Relaxed structures from a DFT study of the aqueous cleavage of the Ge-Ge bond of GeH2(OH)-GeH3 (a cluster model of germanium) by HF; 3 further explicit waters

They can include metastable forms and fragments. Learned potentials proposed many of the starting structures.

The reactants' complex (1 F, 2 Ge, 13 H and 4 O atoms, singlet), relaxed in B3LYP-D4 in a continuum of water:
20
pbc="F F F"
O -0.996 -0.34 1.568
Ge -0.484 1.414 1.919
Ge 0.99 2.159 0.128
F 0.697 -1.997 1.538
O 1.898 -1.483 -0.845
O -2.267 -0.474 -0.762
O -0.224 -0.938 -2.489
H -0.066 -1.249 1.562
H 0.181 1.278 3.298
H -1.814 2.184 2.014
H 1.236 3.673 0.267
H 2.339 1.421 0.214
H 0.335 1.87 -1.234
H 1.513 -1.685 0.037
H 2.392 -0.659 -0.712
H 0.558 -1.149 -1.918
H -2.891 -1.214 -0.804
H -1.501 -0.411 0.704
H -0.338 -1.715 -3.057
H -1.561 -0.685 -1.429

The products' complex (1 F, 2 Ge, 13 H and 4 O atoms, singlet), relaxed in B3LYP-D4 in a continuum of water:
20
pbc="F F F"
O 0.087 1.26 1.294
Ge -0.491 2.594 0.259
Ge -0.893 -0.668 -2.175
F 0.197 4.064 1.037
O 1.092 -2.413 0.781
O 2.355 0.008 0.544
O -1.225 -1.141 1.548
H 0.959 0.878 0.998
H 0.142 2.569 -1.13
H -1.998 2.72 0.447
H 0.572 -0.34 -1.849
H -1.184 -2.14 -1.836
H -1.155 -0.426 -3.673
H -1.821 0.239 -1.348
H 0.22 -2.05 1.078
H 1.405 -2.958 1.519
H 2.513 0.154 -0.402
H 1.983 -0.909 0.6
H -0.857 -0.229 1.451
H -1.901 -1.212 0.857

An intermediate (1 F, 2 Ge, 13 H and 4 O atoms, singlet), relaxed in B3LYP-D4 in a continuum of water:
20
pbc="F F F"
O -0.424 2.542 -0.479
Ge 1.388 1.027 0.099
Ge -0.023 0.343 1.959
F 2.803 -0.217 0.364
O -0.863 -1.766 -1.41
O 1.396 -2.532 0.022
O -2.157 0.663 -1.35
H -0.815 3.005 0.278
H 2.22 2.309 0.237
H 1.085 0.593 -1.338
H -0.442 1.59 2.763
H -1.285 -0.37 1.447
H 0.762 -0.613 2.878
H 1.997 -1.771 0.179
H -1.671 -0.2 -1.353
H -0.069 -1.998 -0.87
H 1.138 -2.827 0.908
H -1.485 -2.494 -1.263
H -2.431 0.801 -2.269
H -1.127 1.915 -0.802

An intermediate (1 F, 2 Ge, 13 H and 4 O atoms, singlet), relaxed in B3LYP-D4 in a continuum of water:
20
pbc="F F F"
O 1.134 -0.376 -1.343
Ge 0.151 -1.507 -2.402
Ge -0.417 2.033 1.818
F -1.438 -1.506 -1.573
O 0.559 2.067 -1.36
O 1.333 -1.063 1.032
O -1.3 -1.625 1.281
H 0.886 0.648 -1.386
H 0.729 -2.898 -2.214
H -0.057 -0.803 -3.731
H -1.581 0.985 2.185
H 0.723 1.203 2.594
H -0.728 2.994 3.055
H 1.26 -0.663 -0.31
H -0.19 2.254 -1.951
H 0.2 2.211 -0.431
H 0.399 -1.368 1.201
H 1.41 -0.254 1.575
H -1.552 -0.745 1.626
H -1.521 -1.588 0.332

An intermediate (1 F, 2 Ge, 13 H and 4 O atoms, singlet), relaxed in B3LYP-D4 in a continuum of water:
20
pbc="F F F"
O 0.779 0.038 -1.431
Ge 2.26 1.012 -1.163
Ge 0.659 -2.775 0.245
F 1.969 1.805 0.439
O -0.58 2.661 1.076
O -1.481 0.987 -0.651
O -2.607 -1.002 0.528
H 0.814 -0.863 -0.956
H 2.262 2.16 -2.162
H 3.48 0.131 -0.928
H -0.776 -2.941 0.956
H 0.697 -4.279 -0.288
H 1.479 -3.068 1.582
H -0.719 3.594 0.848
H 0.377 2.499 0.942
H -1.205 1.687 0.045
H -1.944 0.214 -0.158
H -0.598 0.615 -1.017
H -1.921 -1.689 0.679
H -2.944 -0.785 1.413
